Relaxed structures: P42/mnm RuO2(100) on Pm-3m NbO(100)

4 cells of RuO2(100) on 3 of NbO(100), with [001] along [011]; the film is strained by −0.1% and −4.3% in the plane and +2.5% along its normal. The learned potential PET-MAD placed the film on the substrate, for up to three pairs of terminations. DFT then relaxed up to 6 Å on each side of the interface, with the rest of the substrate held and the rest of the film rigid, and the same atoms of each slab alone.

The interface (27 Nb, 75 O and 24 Ru atoms), relaxed in r2SCAN+rVV10:
126
Lattice="4.2084 4.2084 0 -8.4168 4.2084 0 0 0 40.32" pbc="T T F"
O -4.215 2.11 7.444
O -0.007 2.11 7.444
O -6.321 4.214 7.442
O -2.112 4.214 7.442
O 2.096 4.214 7.442
O -4.215 6.318 7.444
Nb -2.105 2.116 7.572
Nb 2.103 2.116 7.572
Nb -2.105 6.325 7.572
Nb -4.213 2.11 9.465
Nb -0.005 2.11 9.465
Nb -6.315 4.202 9.465
Nb -2.107 4.202 9.465
Nb 2.101 4.202 9.465
Nb -4.213 6.319 9.465
O -0.004 0.006 9.634
O -4.212 4.214 9.634
O -0.004 4.214 9.634
O -4.213 2.107 11.659
Nb -2.107 2.11 11.731
O -0.005 2.107 11.659
Nb 2.101 2.11 11.731
O -6.324 4.215 11.658
O -2.115 4.215 11.658
O 2.093 4.215 11.658
O -4.213 6.315 11.659
Nb -2.107 6.318 11.731
Nb -0.001 2.109 13.735
Nb 2.098 4.209 13.73
O -0.006 0.005 13.804
Nb -6.316 4.209 13.787
O -4.214 4.213 13.795
Nb -2.11 4.226 13.754
O -0.005 4.212 13.773
Nb -4.21 6.316 13.787
Nb -0.021 6.318 13.76
O -0.014 2.147 15.796
O -2.086 4.209 15.829
O 2.063 4.221 15.793
O -0.002 6.293 15.831
Nb -2.119 2.117 15.855
O -6.304 4.216 15.901
Nb -6.29 6.294 15.949
O -4.215 6.303 15.904
Nb -2.127 6.334 15.915
O -4.178 8.387 17.498
O -4.276 4.276 17.637
Nb 2.145 4.187 17.849
Nb -4.221 2.13 17.949
Nb 0.02 2.065 17.851
Nb -2.134 4.217 17.946
O 0.047 4.161 18.147
Nb -6.325 4.236 18.192
Nb -4.232 6.328 18.196
O 0.838 1.298 19.436
O 2.914 3.373 19.437
O -4.984 2.853 19.579
O -2.851 4.992 19.574
Ru -0.834 5.045 20.235
Ru -2.917 2.921 20.254
Ru -5.832 5.835 20.478
Ru -3.73 7.942 20.452
O -1.081 3.18 20.949
O 1.031 5.293 20.946
O -6.31 4.199 21.362
O -4.196 6.313 21.362
O -0.586 0.589 21.706
O 1.522 2.69 21.72
O -3.702 3.707 21.849
O -1.574 5.786 21.84
Ru -0.202 2.31 22.527
Ru 1.901 4.415 22.527
Ru -5.372 3.265 22.733
Ru -3.261 5.377 22.733
O -1.873 1.876 23.476
O 0.232 3.978 23.482
O -4.968 4.972 23.606
O -2.865 7.078 23.626
O 0.762 1.343 23.959
O 2.868 3.448 23.959
O -4.433 2.332 24.061
O -2.33 4.435 24.061
Ru -5.976 5.978 24.901
Ru -3.873 8.084 24.903
Ru -2.769 2.772 24.954
Ru -0.666 4.877 24.953
O -1.138 3.244 25.888
O -6.399 4.296 25.888
O 0.966 5.348 25.888
O -4.294 6.4 25.888
O -0.613 0.618 26.26
O 1.492 2.722 26.26
O -3.769 3.774 26.26
O -1.665 5.878 26.26
Ru -0.15 2.248 27.222
Ru -5.41 3.3 27.222
Ru 1.954 4.353 27.222
Ru -3.306 5.405 27.222
O -1.812 1.805 28.146
O 0.293 3.909 28.146
O -4.968 4.961 28.146
O -2.864 7.065 28.146
O 0.82 1.282 28.595
O -4.441 2.334 28.595
O 2.924 3.386 28.595
O -2.336 4.439 28.595
Ru -2.768 2.765 29.522
Ru -0.664 4.869 29.522
Ru -5.924 5.921 29.522
Ru -3.82 8.025 29.522
O -1.091 3.193 30.451
O -6.352 4.245 30.451
O 1.013 5.297 30.451
O -4.248 6.349 30.451
O -0.545 0.541 30.947
O 1.56 2.645 30.947
O -3.701 3.697 30.947
O -1.597 5.802 30.947
Ru -0.188 2.291 31.822
Ru -5.449 3.343 31.822
Ru 1.916 4.396 31.822
Ru -3.345 5.448 31.822
O -1.619 1.615 32.837
O 0.485 3.719 32.837
O -4.776 4.771 32.837
O -2.671 6.876 32.837

The strained slab of P42/mnm RuO2(100) alone (48 O and 24 Ru atoms), relaxed in r2SCAN+rVV10:
72
Lattice="4.2084 4.2084 0 -8.4168 4.2084 0 0 0 26.88" pbc="T T F"
O 0.977 1.147 6.724
O -4.285 2.2 6.719
O 3.081 3.251 6.719
O -2.179 4.303 6.724
Ru -2.858 2.875 7.74
Ru -0.751 4.982 7.74
Ru -6.011 6.034 7.74
Ru -3.909 8.135 7.74
O -1.094 3.218 8.59
O -6.353 4.269 8.589
O 1.013 5.319 8.589
O -4.247 6.372 8.589
O -0.587 0.608 9.127
O 1.517 2.712 9.127
O -3.744 3.764 9.128
O -1.638 5.869 9.128
Ru -0.174 2.3 10.036
Ru -5.435 3.352 10.038
Ru 1.93 4.403 10.037
Ru -3.33 5.455 10.037
O -1.867 1.888 10.94
O 0.236 3.992 10.94
O -5.023 5.044 10.942
O -2.92 7.147 10.941
O 0.766 1.358 11.421
O -4.493 2.408 11.42
O 2.871 3.461 11.42
O -2.389 4.513 11.42
Ru -2.825 2.845 12.341
Ru -0.721 4.949 12.341
Ru -5.981 6.001 12.341
Ru -3.877 8.106 12.341
O -1.167 3.29 13.291
O -6.427 4.342 13.291
O 0.937 5.394 13.291
O -4.323 6.447 13.291
O -0.641 0.664 13.662
O 1.463 2.768 13.662
O -3.798 3.82 13.662
O -1.694 5.925 13.662
Ru -0.179 2.295 14.625
Ru -5.439 3.347 14.625
Ru 1.926 4.399 14.625
Ru -3.335 5.451 14.625
O -1.84 1.851 15.549
O 0.264 3.955 15.549
O -4.997 5.008 15.549
O -2.892 7.112 15.549
O 0.791 1.329 15.998
O -4.469 2.381 15.998
O 2.895 3.433 15.998
O -2.365 4.485 15.998
Ru -2.797 2.811 16.925
Ru -0.692 4.915 16.925
Ru -5.953 5.967 16.925
Ru -3.849 8.072 16.925
O -1.12 3.24 17.853
O -6.381 4.292 17.853
O 0.984 5.344 17.853
O -4.276 6.396 17.853
O -0.573 0.587 18.35
O 1.531 2.692 18.35
O -3.73 3.744 18.35
O -1.626 5.848 18.35
Ru -0.217 2.338 19.224
Ru -5.477 3.39 19.224
Ru 1.887 4.442 19.224
Ru -3.373 5.494 19.224
O -1.648 1.661 20.24
O 0.456 3.766 20.24
O -4.804 4.818 20.24
O -2.7 6.922 20.24
